Relaxed point defects in CdZnSi2As4 (I-4)

Each is one defect in a periodic cell, named by the atoms that it adds and removes. Nearby atoms may have rearranged, and its site needn't be the most stable one. Unless it was free, the lattice is the bulk crystal's, which may come from another functional.

Ge in place of one As atom (As47Cd12GeSi24Zn12, charge -1), relaxed in r2SCAN:
96
Lattice="-8.6287 -8.6287 -5.4847 8.6287 -8.6287 -5.4847 5.7525 -5.7525 10.9695" pbc="T T T"
As 1.597 -15.748 -9.535
Zn -0.004 -14.379 -8.205
As 1.363 -18.546 -6.927
As -4.366 -12.794 -6.906
As 1.394 -12.789 -6.906
Cd 2.87 -20.104 -5.485
Si 0.024 -17.24 -5.472
Cd -2.839 -14.384 -5.484
Si -5.747 -11.508 -5.487
Si -0.006 -11.519 -5.485
Si 5.758 -11.501 -5.478
Cd -8.622 -8.621 -5.479
Cd -2.87 -8.636 -5.487
Cd 2.868 -8.635 -5.486
Cd 2.835 -14.42 -5.436
As 4.471 -12.88 -4.076
As -4.474 -10.126 -4.06
As 1.278 -10.14 -4.061
As 7.036 -10.121 -4.063
As -1.279 -7.126 -4.059
As 4.457 -7.136 -4.057
As 4.476 -18.625 -4.043
Ge 1.316 -15.897 -4.049
As -1.285 -12.868 -4.038
Zn 2.853 -17.229 -2.774
Si 0.028 -14.402 -2.76
Zn 8.634 -11.501 -2.754
Si 5.746 -14.371 -2.735
Zn -2.88 -11.499 -2.743
Zn 2.873 -11.518 -2.738
Si -5.752 -8.629 -2.73
Si 0.003 -8.635 -2.741
Si 5.745 -8.626 -2.737
Zn -2.88 -5.755 -2.741
Zn 2.873 -5.747 -2.74
As 4.256 -21.412 -1.418
As 4.262 -15.663 -1.416
As -1.504 -15.64 -1.42
As 1.493 -13.087 -1.416
As 7.26 -13.088 -1.437
As -1.497 -9.914 -1.418
As 4.253 -9.923 -1.423
As 7.254 -7.369 -1.434
As -4.25 -7.335 -1.429
As 1.503 -7.348 -1.428
As -1.498 -4.161 -1.425
Cd 0.002 -17.252 -0.037
Cd 5.752 -17.254 0.012
Si 2.874 -14.374 -0.008
Si 8.633 -14.363 -0.001
Cd 0.006 -11.507 0.01
Cd 5.751 -11.521 0.011
Si -2.881 -8.625 -0.002
Si 2.885 -8.627 0.003
Cd -0.005 -5.763 0.001
As 4.155 -18.765 1.43
As 1.592 -15.759 1.415
As 7.353 -15.74 1.423
As -1.595 -13.014 1.431
As 4.148 -13.011 1.432
As 9.915 -12.993 1.429
As 1.594 -9.99 1.437
As 7.341 -10.015 1.408
As -1.602 -7.252 1.431
As 4.173 -7.253 1.425
As 1.597 -4.259 1.416
Si 2.876 -17.255 2.74
Si 8.622 -17.245 2.748
Zn 0.004 -14.386 2.739
Zn 5.749 -14.375 2.744
Si -2.871 -11.504 2.741
Si 2.88 -11.497 2.749
Si 8.627 -11.489 2.745
Zn 5.781 -8.627 2.747
Si 2.887 -5.749 2.742
Zn 11.498 -14.371 2.754
Zn -0.006 -8.619 2.751
As 4.383 -15.977 4.052
As 10.132 -15.974 4.062
As 1.38 -12.788 4.061
As 7.133 -12.787 4.058
As -1.375 -10.22 4.063
As 4.385 -10.216 4.06
As 10.149 -10.225 4.054
As 1.381 -7.027 4.062
As 4.371 -4.459 4.068
Si 0.003 -11.502 5.49
Si 5.758 -11.505 5.484
Si 11.491 -11.512 5.494
Cd 2.879 -8.629 5.486
Si 5.744 -5.758 5.491
As 1.28 -10.123 6.915
As 7.041 -10.121 6.902
As 4.459 -7.122 6.925
Si 5.753 -8.627 8.229
As 7.255 -7.345 9.545

Ge in place of one As atom (As47Cd12GeSi24Zn12, charge +1), relaxed in r2SCAN:
96
Lattice="-8.6287 -8.6287 -5.4847 8.6287 -8.6287 -5.4847 5.7525 -5.7525 10.9695" pbc="T T T"
As 1.597 -15.762 -9.579
Zn -0.002 -14.372 -8.299
As 1.395 -18.616 -7.06
As -4.37 -12.794 -6.946
As 1.342 -12.837 -6.888
Si 0.041 -17.211 -5.808
Cd 2.986 -14.363 -5.565
Cd 2.868 -20.116 -5.498
Si -0.013 -11.515 -5.47
Si 5.728 -11.525 -5.509
As 4.482 -18.65 -4.064
As -1.325 -12.869 -4.06
As 7.009 -10.154 -4.092
As -4.444 -10.145 -4.113
As 1.287 -10.13 -4.069
As -1.291 -7.132 -4.074
As 4.424 -7.139 -4.103
As 4.457 -12.876 -4.026
Ge 1.02 -16.233 -3.904
Zn 2.916 -17.283 -2.759
Zn 8.599 -11.566 -2.826
Si -5.742 -8.659 -2.821
Si -0.004 -8.63 -2.754
Si 5.701 -8.646 -2.815
Zn 2.865 -5.752 -2.757
Si -0.074 -14.396 -2.747
Si 5.753 -14.371 -2.716
Zn -2.894 -11.495 -2.736
Zn 2.86 -11.498 -2.719
Zn -2.896 -5.766 -2.75
As 7.186 -7.317 -1.563
As 1.477 -13.12 -1.452
As 1.501 -7.353 -1.451
As 4.258 -21.431 -1.424
As -1.544 -15.655 -1.373
As 4.25 -15.664 -1.435
As 7.254 -13.068 -1.387
As -1.495 -9.914 -1.432
As 4.266 -9.911 -1.408
As -4.258 -7.417 -1.438
As -1.515 -4.175 -1.442
Cd 5.762 -17.251 -0.024
Cd 0.012 -17.243 0.011
Si 2.886 -14.362 -0.019
Si 8.635 -14.383 0.012
Cd 0.002 -11.52 -0.012
Si -2.856 -8.643 0.018
Si 2.864 -8.624 -0.006
Cd -0.011 -5.774 -0.032
Cd 5.754 -5.753 -0.021
Si 2.881 -2.893 -0.031
Cd 0 -0.029 -0.017
Cd 5.832 -11.391 0.064
As 4.165 -18.742 1.398
As 7.34 -15.767 1.431
As 1.612 -15.732 1.421
As -1.595 -13.007 1.428
As 4.189 -12.968 1.399
As 9.929 -12.999 1.42
As 1.582 -10.001 1.413
As -1.592 -7.24 1.436
As 4.151 -7.241 1.403
As 1.597 -4.279 1.38
As 7.594 -9.719 1.518
Si 2.888 -17.253 2.727
Si 8.622 -17.291 2.742
Zn -0.004 -14.383 2.733
Zn 5.748 -14.371 2.721
Si -2.871 -11.515 2.748
Si 2.877 -11.496 2.72
Si 8.693 -11.476 2.748
Zn -0.003 -8.628 2.739
Si 2.872 -5.748 2.735
Zn 11.494 -14.382 2.753
Zn 5.702 -8.577 2.77
As 4.402 -15.982 4.036
As 10.106 -15.991 4.045
As 1.386 -12.787 4.034
As 7.119 -12.745 4.01
As -1.37 -10.223 4.046
As 4.373 -10.215 4.043
As 10.175 -10.217 4.096
As 1.371 -7.03 4.053
As 4.363 -4.461 4.055
Cd 2.896 -14.382 5.441
Cd 8.585 -14.377 5.426
Si 0.007 -11.511 5.458
Si 5.75 -11.492 5.477
Si 11.523 -11.529 5.5
Cd 2.869 -8.628 5.475
Si 5.715 -5.736 5.517
As 1.28 -10.146 6.896
As 7.032 -10.124 6.9
As 4.44 -7.129 6.921
Si 5.738 -8.633 8.217
As 7.255 -7.361 9.521

Ge in place of one As atom (As47Cd12GeSi24Zn12, atomic moments summing to 0.5 μB), relaxed in r2SCAN:
96
Lattice="-8.6287 -8.6287 -5.4847 8.6287 -8.6287 -5.4847 5.7525 -5.7525 10.9695" pbc="T T T"
As 1.584 -15.749 -9.543
Zn -0.016 -14.381 -8.227
As 1.362 -18.561 -6.937
As -4.374 -12.79 -6.91
As 1.364 -12.83 -6.863
Si -0.019 -11.511 -5.467
Si 5.755 -11.509 -5.483
Cd -2.873 -8.637 -5.487
Cd 8.623 -8.629 -5.482
Cd 2.924 -14.423 -5.444
As 4.485 -18.645 -4.06
As -4.478 -10.128 -4.064
As 1.277 -10.134 -4.061
As 7.029 -10.131 -4.059
As -1.285 -7.132 -4.054
As 4.449 -7.114 -4.084
Ge 1.247 -15.937 -4.03
As -1.318 -12.857 -4.046
As 4.475 -12.872 -4.036
Zn 2.945 -17.211 -2.781
Zn 8.633 -11.516 -2.759
Si -5.771 -8.64 -2.75
Si 5.731 -8.619 -2.764
Si -0.01 -14.357 -2.748
Si 5.764 -14.372 -2.719
Zn -2.892 -11.487 -2.736
Zn 2.863 -11.5 -2.726
Si 0.003 -8.633 -2.735
Zn -2.884 -5.753 -2.739
Zn 2.871 -5.747 -2.742
As 7.225 -7.347 -1.463
As 4.254 -21.41 -1.424
As -1.505 -15.651 -1.422
As 4.275 -15.655 -1.396
As 1.488 -13.079 -1.412
As 7.267 -13.091 -1.416
As -1.495 -9.914 -1.419
As 4.249 -9.908 -1.426
As -4.252 -7.371 -1.432
As 1.504 -7.347 -1.431
As -1.499 -4.167 -1.425
Si 8.615 -8.617 -0.058
Si 2.873 -20.116 -0.014
Cd -0.004 -17.251 -0.007
Cd 5.761 -17.263 0.016
Si 2.868 -14.369 0.001
Si 8.634 -14.384 0.015
Cd 0.003 -11.498 0.022
Cd 5.748 -11.504 0.001
Cd 11.492 -11.496 -0.002
Si -2.865 -8.633 0.007
Si 2.876 -8.625 0.004
Cd 0.001 -5.764 -0.004
Cd 5.759 -5.758 -0.001
Si 2.875 -2.88 -0.002
As 4.152 -18.754 1.426
As 1.591 -15.753 1.424
As -1.591 -13.015 1.43
As 4.151 -13.001 1.43
As 9.908 -12.999 1.435
As 1.593 -9.99 1.439
As 7.345 -9.979 1.415
As 4.16 -7.252 1.428
As -1.595 -7.249 1.435
As 1.595 -4.262 1.416
As 7.348 -15.762 1.451
Si 2.873 -17.252 2.745
Zn -0.001 -14.383 2.748
Zn 5.749 -14.37 2.747
Si -2.864 -11.511 2.745
Si 8.624 -11.48 2.732
Si 2.879 -5.75 2.748
Si 8.628 -17.278 2.775
Zn 11.497 -14.373 2.751
Si 2.875 -11.496 2.751
Zn -0.002 -8.621 2.754
Zn 5.754 -8.619 2.75
As 10.139 -10.181 4.025
As 4.384 -15.976 4.051
As 10.129 -15.979 4.067
As 1.379 -12.791 4.062
As 7.131 -12.773 4.057
As -1.373 -10.221 4.061
As 4.377 -10.215 4.063
As 1.379 -7.034 4.067
As 4.373 -4.462 4.065
Cd 8.615 -14.384 5.478
Si 0 -11.508 5.488
Si 5.748 -11.501 5.489
Cd 2.874 -8.629 5.494
Si 5.746 -5.751 5.492
As 1.276 -10.133 6.917
As 7.033 -10.125 6.909
As 4.462 -7.121 6.921
Si 5.75 -8.624 8.232
As 7.251 -7.345 9.546
